Relaxed structures: P-31m Li2ZrF6(10-10) on P42/mnm TiO2(100)

3 cells of Li2ZrF6(10-10) on 5 of TiO2(100), with [0001] along [010]; the film is strained by +0.5% and −0.5% in the plane and +0.5% along its normal. The learned potential PET-MAD placed the film on the substrate, for up to three pairs of terminations. DFT then relaxed up to 6 Å on each side of the interface, with the rest of the substrate held and the rest of the film rigid, and the same atoms of each slab alone.

The interface (90 F, 30 Li, 80 O, 40 Ti and 15 Zr atoms), relaxed in r2SCAN+rVV10:
255
Lattice="0 4.5875 0 -14.787 0 0 0 0 53.76" pbc="T T F"
O -11.831 1.715 6.97
O -8.874 1.715 6.97
O -5.917 1.715 6.97
O -2.959 1.715 6.97
O -0.002 1.715 6.97
Ti -13.312 2.211 7.945
Ti -10.354 2.211 7.945
Ti -7.397 2.211 7.945
Ti -4.44 2.211 7.945
Ti -1.482 2.211 7.945
O -14.784 3.413 8.727
O -11.827 3.413 8.727
O -8.87 3.413 8.727
O -5.912 3.413 8.727
O -2.955 3.413 8.727
O -13.307 1.005 9.313
O -10.35 1.005 9.313
O -7.393 1.005 9.313
O -4.435 1.005 9.313
O -1.478 1.005 9.313
Ti -11.839 4.555 10.187
Ti -8.882 4.555 10.187
Ti -5.924 4.555 10.187
Ti -2.967 4.555 10.187
Ti -0.01 4.555 10.187
O -13.309 3.74 11.082
O -10.352 3.74 11.082
O -7.394 3.74 11.082
O -4.437 3.74 11.082
O -1.479 3.74 11.082
O -11.829 1.45 11.595
O -8.872 1.45 11.595
O -5.914 1.45 11.595
O -2.957 1.45 11.595
O 0 1.45 11.595
Ti -13.308 2.294 12.5
Ti -10.351 2.294 12.5
Ti -7.394 2.294 12.5
Ti -4.436 2.294 12.5
Ti -1.479 2.294 12.5
O -11.83 3.192 13.398
O -8.872 3.192 13.398
O -5.915 3.192 13.398
O -2.957 3.192 13.398
O 0 3.192 13.398
O -13.308 0.898 13.896
O -10.351 0.898 13.896
O -7.394 0.898 13.896
O -4.436 0.898 13.896
O -1.479 0.898 13.896
Ti -11.83 0 14.794
Ti -8.872 0 14.794
Ti -5.915 0 14.794
Ti -2.957 0 14.794
Ti 0 0 14.794
O -13.308 3.689 15.692
O -10.351 3.689 15.692
O -7.394 3.689 15.692
O -4.436 3.689 15.692
O -1.479 3.689 15.692
O -11.83 1.396 16.19
O -8.872 1.396 16.19
O -5.915 1.396 16.19
O -2.957 1.396 16.19
O 0 1.396 16.19
Ti -13.308 2.294 17.088
Ti -10.351 2.294 17.088
Ti -7.394 2.294 17.088
Ti -4.436 2.294 17.088
Ti -1.479 2.294 17.088
O -11.83 3.192 17.985
O -8.872 3.192 17.985
O -5.915 3.192 17.985
O -2.957 3.192 17.985
O 0 3.192 17.985
O -13.308 0.898 18.483
O -10.351 0.898 18.483
O -7.394 0.898 18.483
O -4.436 0.898 18.483
O -1.479 0.898 18.483
Ti -11.83 0 19.381
Ti -8.872 0 19.381
Ti -5.915 0 19.381
Ti -2.957 0 19.381
Ti 0 0 19.381
O -13.312 3.722 20.28
O -10.349 3.725 20.273
O -7.396 3.728 20.271
O -4.435 3.719 20.276
O -1.475 3.733 20.27
O -14.775 1.443 20.795
O -11.833 1.414 20.823
O -8.872 1.44 20.809
O -5.916 1.42 20.816
O -2.965 1.428 20.8
Ti -13.315 2.259 21.686
Ti -10.336 2.275 21.7
Ti -7.406 2.272 21.732
Ti -4.439 2.264 21.663
Ti -1.477 2.272 21.71
O -11.831 3.313 22.498
O -5.92 3.318 22.507
O -2.94 3.311 22.53
O -8.869 3.327 22.578
O -0.012 3.309 22.581
O -1.458 1.087 23.106
O -13.339 1.11 23.186
O -10.335 1.126 23.165
O -7.402 1.113 23.174
O -4.431 1.129 23.175
Ti -11.828 4.513 23.861
Ti -5.893 4.491 23.903
Ti -2.982 4.529 23.898
Ti -14.771 4.493 23.985
Ti -8.883 4.517 24.014
O -13.256 3.848 24.827
O -4.435 3.83 24.762
O -10.395 3.927 24.832
O -7.354 3.924 24.886
O -1.52 4.108 24.96
F -8.875 0.647 26.617
F -3.747 0.598 26.843
F -11.083 2.341 26.808
F -5.914 2.405 26.788
F -13.873 0.484 26.944
F -0.969 2.457 26.935
Li -12.489 3.692 26.903
Li -7.337 3.713 26.855
Li -2.323 3.792 26.933
F -8.37 2.803 28.137
F -11.404 0.111 28.187
F -6.453 0.18 28.167
Zr -9.908 1.473 28.16
Zr -4.889 1.485 28.231
F -13.246 2.751 28.341
F -3.371 2.82 28.254
F -1.578 0.199 28.357
Zr -0.027 1.483 28.389
F -9.034 0.32 29.586
F -10.678 2.612 29.645
F -5.774 2.643 29.645
Li -7.404 3.777 29.648
F -4.122 0.328 29.707
Li -12.301 3.769 29.711
Li -2.502 3.78 29.743
F -13.929 0.304 29.775
F -0.876 2.66 29.793
F -11.49 0.301 31.12
F -6.601 0.3 31.104
F -1.649 0.302 31.13
F -13.144 2.664 31.125
F -8.213 2.661 31.104
F -3.316 2.661 31.129
Li -9.85 3.772 31.08
Li -4.959 3.775 31.101
Li -0.002 3.777 31.143
F -13.971 0.292 32.538
F -9.042 0.292 32.538
F -4.113 0.292 32.538
Zr -12.33 1.481 32.539
Zr -7.401 1.481 32.539
Zr -2.472 1.481 32.539
F -10.691 2.674 32.539
F -5.763 2.674 32.539
F -0.834 2.674 32.539
F -11.52 0.303 33.966
F -6.591 0.303 33.966
F -1.662 0.303 33.966
F -13.141 2.66 33.966
F -8.212 2.66 33.966
F -3.283 2.66 33.966
Li -9.866 3.775 33.961
Li -4.937 3.775 33.961
Li -0.008 3.775 33.961
F -13.987 0.307 35.376
F -9.058 0.307 35.376
F -4.129 0.307 35.376
F -10.676 2.662 35.383
F -5.747 2.662 35.383
F -0.818 2.662 35.383
Li -12.331 3.776 35.384
Li -7.402 3.776 35.384
Li -2.473 3.776 35.384
F -11.506 0.292 36.807
F -6.577 0.292 36.807
F -1.648 0.292 36.807
Zr -9.866 1.481 36.807
Zr -4.937 1.481 36.807
Zr -0.008 1.481 36.807
F -13.156 2.674 36.807
F -8.227 2.674 36.807
F -3.298 2.674 36.807
F -13.985 0.303 38.234
F -9.056 0.303 38.234
F -4.127 0.303 38.234
F -10.676 2.66 38.234
F -5.747 2.66 38.234
F -0.818 2.66 38.234
Li -12.33 3.775 38.229
Li -7.402 3.775 38.229
Li -2.473 3.775 38.229
F -11.522 0.307 39.644
F -6.593 0.307 39.644
F -1.664 0.307 39.644
F -13.141 2.662 39.652
F -8.212 2.662 39.652
F -3.283 2.662 39.652
Li -9.867 3.776 39.652
Li -4.938 3.776 39.652
Li -0.009 3.776 39.652
F -13.971 0.292 41.075
F -9.042 0.292 41.075
F -4.113 0.292 41.075
Zr -12.33 1.481 41.076
Zr -7.401 1.481 41.076
Zr -2.472 1.481 41.076
F -10.691 2.674 41.076
F -5.763 2.674 41.076
F -0.834 2.674 41.076
F -11.513 0.298 42.497
F -6.584 0.298 42.497
F -1.655 0.298 42.497
F -13.15 2.663 42.498
F -8.221 2.663 42.498
F -3.292 2.663 42.498
Li -9.865 3.773 42.509
Li -4.936 3.773 42.509
Li -0.007 3.773 42.509
F -13.982 0.309 43.948
F -9.053 0.309 43.948
F -4.124 0.309 43.948
F -10.682 2.655 43.95
F -5.753 2.655 43.95
F -0.824 2.655 43.95
Li -12.331 3.778 43.891
Li -7.402 3.778 43.891
Li -2.473 3.778 43.891
F -11.475 0.256 45.36
F -6.546 0.256 45.36
F -1.617 0.256 45.36
Zr -9.868 1.482 45.394
Zr -4.939 1.482 45.394
Zr -0.01 1.482 45.394
F -13.191 2.709 45.363
F -8.261 2.709 45.363
F -3.333 2.709 45.363
Li -12.332 3.777 46.619
Li -7.403 3.777 46.619
Li -2.474 3.777 46.619
F -13.828 0.403 46.785
F -8.899 0.403 46.785
F -3.97 0.403 46.785
F -10.838 2.561 46.784
F -5.909 2.561 46.784
F -0.98 2.561 46.784

The strained slab of P-31m Li2ZrF6(10-10) alone (90 F, 30 Li and 15 Zr atoms), relaxed in r2SCAN+rVV10:
135
Lattice="0 4.5875 0 -14.787 0 0 0 0 33.6" pbc="T T F"
F -13.836 0.41 6.829
F -8.907 0.41 6.829
F -3.978 0.41 6.829
F -10.827 2.571 6.83
F -5.898 2.571 6.83
F -0.969 2.571 6.83
Li -12.332 3.784 6.986
Li -7.403 3.784 6.986
Li -2.474 3.784 6.986
Zr -9.867 1.49 8.22
Zr -4.938 1.49 8.22
Zr -0.009 1.49 8.22
F -11.474 0.263 8.25
F -6.545 0.263 8.25
F -1.616 0.263 8.25
F -13.19 2.718 8.25
F -8.261 2.718 8.25
F -3.332 2.718 8.25
F -13.98 0.319 9.666
F -9.051 0.319 9.666
F -4.122 0.319 9.666
F -10.683 2.661 9.666
F -5.754 2.661 9.666
F -0.825 2.661 9.666
Li -12.332 3.783 9.716
Li -7.402 3.783 9.716
Li -2.473 3.783 9.716
F -11.513 0.307 11.112
F -6.584 0.307 11.112
F -1.655 0.307 11.112
F -13.149 2.672 11.113
F -8.22 2.672 11.113
F -3.291 2.672 11.113
Li -9.867 3.783 11.093
Li -4.938 3.783 11.093
Li -0.009 3.783 11.093
F -13.971 0.3 12.532
F -9.042 0.3 12.532
F -4.113 0.3 12.532
Zr -12.331 1.489 12.533
Zr -7.402 1.489 12.533
Zr -2.473 1.489 12.533
F -10.692 2.682 12.533
F -5.763 2.682 12.533
F -0.834 2.682 12.533
F -11.521 0.311 13.959
F -6.592 0.311 13.959
F -1.663 0.311 13.959
F -13.141 2.667 13.96
F -8.212 2.667 13.96
F -3.283 2.667 13.96
Li -9.866 3.783 13.955
Li -4.937 3.783 13.955
Li -0.008 3.783 13.955
F -13.987 0.315 15.369
F -9.058 0.315 15.369
F -4.129 0.315 15.369
F -10.677 2.669 15.377
F -5.748 2.669 15.377
F -0.819 2.669 15.377
Li -12.332 3.784 15.377
Li -7.402 3.784 15.377
Li -2.473 3.784 15.377
F -11.507 0.3 16.8
F -6.578 0.3 16.8
F -1.649 0.3 16.8
Zr -9.866 1.489 16.801
Zr -4.937 1.489 16.801
Zr -0.008 1.489 16.801
F -13.156 2.682 16.801
F -8.227 2.682 16.801
F -3.298 2.682 16.801
F -13.985 0.311 18.228
F -9.056 0.311 18.228
F -4.127 0.311 18.228
F -10.677 2.667 18.228
F -5.748 2.667 18.228
F -0.819 2.667 18.228
Li -12.331 3.783 18.223
Li -7.402 3.783 18.223
Li -2.473 3.783 18.223
F -11.523 0.315 19.637
F -6.594 0.315 19.637
F -1.665 0.315 19.637
F -13.141 2.669 19.645
F -8.212 2.669 19.645
F -3.283 2.669 19.645
Li -9.867 3.784 19.646
Li -4.938 3.784 19.646
Li -0.009 3.784 19.646
F -13.971 0.3 21.068
F -9.042 0.3 21.068
F -4.113 0.3 21.068
Zr -12.331 1.489 21.069
Zr -7.402 1.489 21.069
Zr -2.473 1.489 21.069
F -10.692 2.682 21.069
F -5.763 2.682 21.069
F -0.834 2.682 21.069
F -11.513 0.306 22.491
F -6.584 0.306 22.491
F -1.655 0.306 22.491
F -13.15 2.671 22.491
F -8.221 2.671 22.491
F -3.292 2.671 22.491
Li -9.866 3.78 22.503
Li -4.936 3.78 22.503
Li -0.007 3.78 22.503
F -13.982 0.317 23.941
F -9.053 0.317 23.941
F -4.124 0.317 23.941
F -10.682 2.662 23.943
F -5.753 2.662 23.943
F -0.824 2.662 23.943
Li -12.332 3.786 23.884
Li -7.403 3.786 23.884
Li -2.474 3.786 23.884
F -11.476 0.264 25.354
F -6.547 0.264 25.354
F -1.618 0.264 25.354
Zr -9.868 1.49 25.387
Zr -4.939 1.49 25.387
Zr -0.01 1.49 25.387
F -13.191 2.716 25.356
F -8.262 2.716 25.356
F -3.333 2.716 25.356
Li -12.332 3.784 26.612
Li -7.404 3.784 26.612
Li -2.474 3.784 26.612
F -13.829 0.41 26.778
F -8.9 0.41 26.778
F -3.971 0.41 26.778
F -10.838 2.569 26.777
F -5.909 2.569 26.777
F -0.98 2.569 26.777
